Relaxed structures: P-6m2 WN(10-10) on Im-3m V(110)

3 cells of WN(10-10) on 4 of V(110), with [0001] along [001]; the film is strained by +3.2% and −1.3% in the plane and −0.5% along its normal. The learned potential PET-MAD placed the film on the substrate, for up to three pairs of terminations. DFT then relaxed up to 6 Å on each side of the interface, with the rest of the substrate held and the rest of the film rigid, and the same atoms of each slab alone.

The interface (15 N, 24 V and 15 W atoms), relaxed in r2SCAN+rVV10:
54
Lattice="1.7199 2.4322 0 -6.8794 4.8645 0 0 0 35.84" pbc="T T F"
V -2.577 3.636 6.668
V 0.002 3.636 6.668
V -6.017 6.069 6.668
V -3.437 6.069 6.668
V -0.859 2.423 8.633
V -4.299 4.855 8.633
V -1.719 4.855 8.633
V -5.159 7.288 8.633
V 0.859 1.214 10.768
V -2.581 3.647 10.768
V -0.001 3.647 10.768
V -3.441 6.079 10.768
V -3.442 2.436 12.835
V -0.859 2.435 12.845
V -6.876 4.865 12.835
V -4.299 4.867 12.829
V -1.717 1.222 14.907
V 0.848 1.232 14.885
V -2.561 3.643 14.885
V -5.157 3.653 14.858
V -3.502 2.487 17.024
V -6.807 4.824 17.023
V -4.295 4.872 16.982
V -0.854 2.44 17.078
N -3.111 4.035 18.561
N -5.478 5.707 18.56
N -0.854 2.44 18.955
W -5.154 3.654 19.378
W -0.578 0.422 19.498
W -2.848 2.027 19.498
N -4.29 4.877 21.058
N 0.321 1.616 21.159
N -2.024 3.272 21.16
W -4.029 2.867 21.878
W -6.271 4.456 21.878
W -1.716 1.221 21.96
N -0.857 2.435 23.54
N -3.15 4.056 23.54
N -5.443 5.678 23.54
W -0.57 0.408 24.357
W -2.863 2.03 24.357
W -5.156 3.651 24.357
N 0.293 1.633 25.977
N -2 3.254 25.977
N -4.293 4.876 25.977
W -1.715 1.228 26.819
W -4.008 2.849 26.819
W -6.301 4.471 26.819
N -0.852 2.445 28.471
N -3.145 4.066 28.471
N -5.438 5.688 28.471
W -0.566 0.415 29.16
W -2.859 2.036 29.16
W -5.152 3.658 29.16

The strained slab of P-6m2 WN(10-10) alone (15 N and 15 W atoms), relaxed in r2SCAN+rVV10:
30
Lattice="1.7199 2.4322 0 -6.8794 4.8645 0 0 0 24" pbc="T T F"
N -0.857 2.445 6.788
N -3.151 4.066 6.788
N -5.444 5.688 6.788
W -0.571 0.417 7.486
W -2.864 2.04 7.486
W -5.157 3.66 7.486
N 0.292 1.639 9.156
N -2.002 3.259 9.156
N -4.296 4.88 9.156
W -1.714 1.234 9.906
W -4.008 2.854 9.906
W -6.304 4.472 9.906
N -0.86 2.442 11.561
N -3.153 4.063 11.561
N -5.446 5.685 11.561
W -0.573 0.415 12.378
W -2.866 2.037 12.378
W -5.159 3.658 12.378
N 0.29 1.64 13.998
N -2.003 3.261 13.998
N -4.296 4.883 13.998
W -1.718 1.235 14.84
W -4.011 2.856 14.84
W -6.305 4.478 14.84
N -0.855 2.452 16.492
N -3.148 4.073 16.492
N -5.441 5.695 16.492
W -0.569 0.422 17.181
W -2.862 2.043 17.181
W -5.155 3.665 17.181
